Relaxed structures from a DFT study of Si on In's site next to a vacancy of In in InP (F-43m)

They can include metastable forms, forms that only their symmetry keeps from distorting, and reference structures, such as a clean host or a free molecule. Many lattices were held, and may come from another functional. Learned potentials proposed many of the starting structures, and made any amorphous part.

A supercell with the defect (30 In, 32 P and 1 Si atoms, charge -2), relaxed in r2SCAN:
63
Lattice="0 0 11.8134 0 11.8135 0 -11.8135 0 0" pbc="T T T"
In -5.884 0.002 0.028
In -8.857 2.969 0.006
In -8.853 8.853 0.027
In -0.011 11.81 0.007
In -2.864 3.015 0.055
In -0.066 5.839 0.057
In -5.797 5.994 0.09
In -3.03 8.768 0.096
P -10.331 1.475 1.483
P -4.434 1.544 1.514
P -7.363 4.452 1.465
P -10.332 7.38 1.508
P -7.334 10.28 1.532
P -1.479 10.325 1.484
P -1.629 4.583 1.587
P -4.202 7.162 1.668
In -0.081 3.039 2.841
In -5.758 8.71 2.912
In -8.847 11.799 2.945
In -2.959 0.017 2.953
In -8.832 5.888 2.985
In -0.068 8.8 3.034
In -5.881 3.086 3.051
P -1.629 7.226 4.237
P -7.372 1.485 4.42
P -1.517 1.555 4.426
P -10.376 4.444 4.415
P -10.317 10.32 4.439
P -4.428 10.318 4.429
P -4.542 4.733 4.516
P -7.228 7.234 4.587
In -8.849 3.006 5.85
In -0.083 6.014 5.812
In -2.913 8.735 5.778
In -5.893 0.003 5.888
In -0.033 0.023 5.884
In -3.064 3.092 5.862
Si -5.91 5.84 5.913
In -8.828 8.825 5.924
P -4.578 7.238 7.238
P -7.291 4.564 7.281
P -1.519 10.301 7.349
P -10.318 1.507 7.364
P -4.42 1.486 7.37
P -1.47 4.455 7.353
P -10.353 7.384 7.378
P -7.376 10.346 7.384
In -5.877 2.994 8.834
In -0.012 2.974 8.845
In -2.988 5.883 8.833
In -5.928 8.819 8.835
In -8.869 0.013 8.86
In -8.849 5.949 8.851
In -0.029 8.863 8.857
In -2.964 11.795 8.851
P -7.367 1.495 10.324
P -1.479 1.468 10.321
P -10.321 4.443 10.319
P -1.506 7.379 10.328
P -10.333 10.328 10.342
P -4.423 10.292 10.338
P -4.427 4.425 10.36
P -7.362 7.367 10.369

A supercell with the defect (30 In, 32 P and 1 Si atoms, charge -2), relaxed in HSE06:
63
Lattice="0 0 11.8134 0 11.8135 0 -11.8135 0 0" pbc="T T T"
In -5.882 0.004 0.027
In -8.856 2.969 0.005
In -8.852 8.852 0.028
In -0.011 11.81 0.008
In -2.862 3.014 0.053
In -0.06 5.839 0.055
In -5.802 5.994 0.086
In -3.03 8.769 0.094
P -10.33 1.474 1.482
P -4.434 1.545 1.514
P -7.364 4.452 1.466
P -10.329 7.379 1.51
P -7.336 10.284 1.527
P -1.48 10.326 1.485
P -1.619 4.577 1.579
P -4.213 7.171 1.66
In -0.078 3.036 2.841
In -5.762 8.716 2.911
In -8.847 11.798 2.945
In -2.959 0.017 2.954
In -8.83 5.886 2.988
In -0.065 8.801 3.034
In -5.885 3.083 3.051
P -1.623 7.234 4.245
P -7.374 1.485 4.42
P -1.516 1.553 4.426
P -10.375 4.443 4.417
P -10.316 10.32 4.44
P -4.43 10.32 4.428
P -4.547 4.724 4.521
P -7.229 7.235 4.588
In -0.083 6.013 5.815
In -2.914 8.74 5.779
In -5.894 0.003 5.889
In -0.033 0.022 5.884
In -8.85 3.002 5.851
In -3.064 3.088 5.864
Si -5.911 5.839 5.917
In -8.827 8.824 5.928
P -4.579 7.238 7.238
P -7.292 4.563 7.282
P -1.518 10.302 7.349
P -10.319 1.506 7.365
P -4.421 1.484 7.371
P -1.471 4.454 7.353
P -10.353 7.384 7.379
P -7.377 10.348 7.384
In -5.874 2.995 8.834
In -0.012 2.974 8.845
In -8.848 5.948 8.849
In -2.987 5.882 8.834
In -5.928 8.82 8.834
In -8.868 0.013 8.863
In -0.03 8.862 8.858
In -2.963 11.793 8.851
P -7.366 1.497 10.323
P -1.479 1.467 10.32
P -10.318 4.443 10.316
P -1.506 7.379 10.329
P -10.333 10.329 10.341
P -4.424 10.294 10.336
P -4.427 4.427 10.36
P -7.365 7.369 10.365

A supercell with the defect (30 In, 32 P and 1 Si atoms, charge -2), relaxed in PBEsol:
63
Lattice="0 0 11.8134 0 11.8135 0 -11.8135 0 0" pbc="T T T"
In -5.88 0.001 0.029
In -8.857 2.97 0.006
In -8.847 8.85 0.028
In -0.009 11.811 0.007
In -2.859 3.015 0.054
In -0.064 5.838 0.055
In -5.775 5.992 0.107
In -3.024 8.756 0.108
P -10.337 1.483 1.486
P -4.433 1.548 1.513
P -7.359 4.453 1.466
P -10.333 7.378 1.507
P -7.325 10.273 1.535
P -1.478 10.325 1.485
P -1.657 4.617 1.593
P -4.155 7.126 1.71
In -0.094 3.056 2.831
In -5.745 8.698 2.911
In -8.849 11.796 2.939
In -2.961 0.017 2.952
In -8.831 5.887 2.986
In -0.069 8.798 3.034
In -5.884 3.083 3.055
P -1.658 7.215 4.206
P -7.376 1.484 4.419
P -1.52 1.563 4.418
P -10.386 4.45 4.412
P -10.321 10.318 4.437
P -4.43 10.32 4.428
P -4.53 4.752 4.493
P -7.229 7.237 4.583
In -8.855 3.008 5.847
In -0.094 6.027 5.801
In -2.914 8.736 5.774
In -5.896 0.004 5.889
In -0.037 0.029 5.877
In -3.072 3.093 5.858
Si -5.912 5.838 5.915
In -8.826 8.826 5.925
P -4.574 7.243 7.238
P -1.474 4.461 7.343
P -7.298 4.559 7.287
P -1.518 10.3 7.342
P -10.321 1.508 7.362
P -4.419 1.485 7.37
P -10.357 7.384 7.373
P -7.375 10.346 7.387
In -5.877 2.993 8.835
In -0.017 2.977 8.839
In -2.989 5.884 8.831
In -5.928 8.815 8.84
In -8.871 0.014 8.861
In -8.849 5.954 8.855
In -0.028 8.865 8.856
In -2.965 11.787 8.853
P -7.366 1.494 10.326
P -1.478 1.468 10.32
P -10.324 4.443 10.319
P -1.505 7.38 10.328
P -10.331 10.326 10.343
P -4.417 10.281 10.348
P -4.424 4.424 10.362
P -7.349 7.357 10.382

A supercell with the defect (30 In, 32 P and 1 Si atoms, charge -2), relaxed in RPBE:
63
Lattice="0 0 11.8134 0 11.8135 0 -11.8135 0 0" pbc="T T T"
In -5.879 0.002 0.031
In -8.856 2.97 0.007
In -8.848 8.85 0.028
In -0.01 11.81 0.009
In -2.852 3.027 0.063
In -0.077 5.834 0.066
In -5.765 5.999 0.115
In -3.031 8.746 0.118
P -10.339 1.485 1.49
P -4.433 1.552 1.513
P -7.357 4.455 1.464
P -10.334 7.377 1.507
P -7.319 10.266 1.538
P -1.479 10.323 1.486
P -1.682 4.639 1.626
P -4.132 7.1 1.734
In -0.101 3.061 2.831
In -5.738 8.685 2.909
In -8.848 11.793 2.94
In -2.961 0.017 2.951
In -8.83 5.889 2.988
In -0.082 8.783 3.038
In -5.871 3.096 3.059
P -1.686 7.186 4.182
P -7.37 1.488 4.415
P -1.521 1.564 4.421
P -10.388 4.45 4.415
P -10.326 10.311 4.435
P -4.431 10.318 4.427
P -4.516 4.782 4.483
P -7.224 7.233 4.589
In -8.852 3.01 5.845
In -3.075 3.105 5.846
In -0.103 6.034 5.792
In -2.913 8.724 5.765
In -5.894 0.004 5.888
In -0.037 0.028 5.876
Si -5.907 5.842 5.909
In -8.825 8.827 5.921
P -4.582 7.24 7.231
P -1.472 4.462 7.342
P -7.285 4.564 7.274
P -1.523 10.294 7.336
P -10.319 1.508 7.36
P -4.416 1.489 7.366
P -10.359 7.382 7.37
P -7.375 10.348 7.387
In -5.876 2.995 8.833
In -0.017 2.979 8.838
In -2.991 5.887 8.828
In -5.925 8.816 8.837
In -8.871 0.015 8.861
In -8.845 5.949 8.851
In -0.03 8.865 8.856
In -2.965 11.787 8.853
P -7.365 1.495 10.326
P -1.479 1.471 10.324
P -10.326 4.445 10.323
P -1.507 7.379 10.328
P -10.331 10.327 10.343
P -4.423 4.426 10.363
P -7.346 7.356 10.383
P -4.417 10.278 10.351
